Relaxed structures from a DFT study of a stack of MoSe2, MoSe2 and WSe2 (bottom to top) in AbA CaC BcB stacking; sites lettered from the bottom, anions in capitals, strained to a common lattice

They can include metastable forms, forms that only their symmetry keeps from distorting, and reference structures, such as a clean host or a free molecule. Many lattices were held, and may come from another functional.

A free-standing sheet (2 Mo, 6 Se and 1 W atoms), relaxed in r2SCAN+rVV10:
9
Lattice="2.8601 -1.6513 0 2.8601 1.6513 0 0 0 31" pbc="T T F"
Se 0 0 7.258
Mo 1.907 0 8.919
Se 0 0 10.58
Se 3.813 0 13.829
Mo 0 0 15.491
Se 3.813 0 17.151
Se 1.907 0 20.41
W 3.813 0 22.079
Se 1.907 0 23.746

A free-standing sheet (2 Mo, 6 Se and 1 W atoms), relaxed in rev-vdW-DF2:
9
Lattice="2.8541 -1.6478 0 2.8541 1.6478 0 0 0 31" pbc="T T F"
Se 0 0 7.295
Mo 1.903 0 8.973
Se 0 0 10.652
Se 3.805 0 13.807
Mo 0 0 15.487
Se 3.805 0 17.165
Se 1.903 0 20.332
W 3.805 0 22.022
Se 1.903 0 23.709

A free-standing sheet (2 Mo, 6 Se and 1 W atoms), relaxed in optB86b-vdW:
9
Lattice="2.8518 -1.6465 0 2.8518 1.6465 0 0 0 31" pbc="T T F"
Se 0 0 7.281
Mo 1.901 0 8.959
Se 0 0 10.638
Se 3.802 0 13.806
Mo 0 0 15.487
Se 3.802 0 17.165
Se 1.901 0 20.345
W 3.802 0 22.036
Se 1.901 0 23.724

A free-standing sheet (2 Mo, 6 Se and 1 W atoms), relaxed in LDA:
9
Lattice="2.812 -1.6235 0 2.812 1.6235 0 0 0 31" pbc="T T F"
Se 0 0 7.456
Mo 1.875 0 9.117
Se 0 0 10.78
Se 3.749 0 13.819
Mo 0 0 15.484
Se 3.749 0 17.145
Se 1.875 0 20.201
W 3.749 0 21.877
Se 1.875 0 23.549
